Relaxed structures from a DFT study of one Kr atom in amorphous AlN

They can include metastable forms, forms that only their symmetry keeps from distorting, and reference structures, such as a clean host or a free molecule. Many lattices were held, and may come from another functional. Learned potentials proposed many of the starting structures, and made any amorphous part.

A cell of the film (54 Al and 54 N atoms), relaxed in r2SCAN+rVV10:
108
Lattice="10.48 -0.0149 0.0319 -0.0149 10.6329 0.0614 0.0319 0.0614 10.5229" pbc="T T T"
N 4.492 6.892 0.066
N 5.469 4.047 0.204
Al 6.364 7.166 0.219
N 7.046 8.875 0.176
Al 3.645 0.26 0.282
Al 0.773 0.875 0.347
Al 9.492 5.483 0.532
N 10.148 9.892 0.781
N 8.235 4.201 0.935
N 7.529 0.869 0.959
N 2.972 9.359 1.109
N 9.414 7.158 1.161
Al 2.151 4.291 1.253
Al 8.303 9.713 1.343
Al 4.624 3.007 1.542
Al 9.629 3.161 1.539
N 4.618 1.13 1.655
N 0.372 4.785 1.683
Al 1.153 6.691 1.659
Al 6.67 4.606 1.753
Al 4.467 6.648 1.907
N 6.446 6.414 1.983
N 1.429 1.016 2.134
N 2.824 5.828 2.171
Al 6.453 1.446 2.349
Al 0.592 9.907 2.395
N 3.024 3.235 2.502
Al 8.146 7.064 2.488
N 6.041 3.274 2.745
N 1.076 8.101 2.901
Al 2.916 8.831 2.869
Al 3.23 1.332 3.01
N 7.893 8.891 3.051
N 4.419 7.843 3.278
N 9.692 2.951 3.41
Al 10.288 4.739 3.567
Al 0.521 1.636 3.678
Al 2.83 4.684 3.689
Al 6.119 8.458 3.689
N 9.043 6.125 3.894
N 7.323 1.019 3.955
Al 10.239 7.54 4.122
N 10.251 10.507 4.061
N 2.68 10.152 4.244
Al 8.452 10.191 4.354
Al 5.452 3.499 4.465
N 4.445 1.869 4.584
Al 8.289 2.496 4.552
N 1.236 5.124 4.734
Al 4.623 6.722 4.829
N 4.203 4.867 4.992
N 6.427 7.082 5.007
Al 5.872 0.816 5.128
N 5.649 9.631 5.107
Al 1.07 9.812 5.188
N 1.458 2.201 5.295
N 7.15 3.865 5.303
Al 7.696 5.724 5.26
Al 3.86 9.448 5.479
N 0.419 8.04 5.705
Al 1.697 6.7 5.797
Al 3.171 1.658 5.87
N 3.377 7.634 5.881
Al 6.79 8.547 6.15
N 8.965 1.902 6.248
Al 1.271 3.954 6.246
N 8.347 9.57 6.176
Al 0.232 1.57 6.643
N 6.354 1.477 6.833
N 3.723 0.073 6.919
Al 3.889 4.584 6.877
Al 7.54 2.995 6.955
N 8.02 6.081 6.98
N 0.717 10.406 7.029
Al 7.951 0.519 7.068
Al 9.921 8.934 7.059
N 2.088 5.634 7.328
N 3.615 2.817 7.427
Al 3.45 7.092 7.641
Al 4.844 1.417 7.848
N 0.722 3 7.777
Al 6.448 6.483 7.914
N 6.228 8.411 7.916
N 4.746 5.737 8.003
Al 2.219 10.309 8.165
Al 4.748 9.494 8.274
Al 8.917 6.368 8.49
N 3.13 8.648 8.612
N 9.467 8.165 8.697
Al 2.292 2.749 8.836
N 8.019 3.119 8.772
N 7.993 0.169 8.865
Al 9.883 3.472 8.985
Al 7.795 8.96 8.965
Al 1.416 5.663 9.181
N 10.114 5.248 9.312
N 4.974 0.314 9.373
N 7.3 6.147 9.538
N 2.222 0.968 9.593
Al 4.339 5.227 9.827
N 2.586 4.33 9.931
Al 7.188 4.308 9.893
Al 8.46 1.581 9.951
N 1.425 7.179 10.347
Al 6.516 10.665 10.283
Al 3.041 8.1 10.387
Al 10.316 8.264 10.411
N 10.103 2.303 10.493
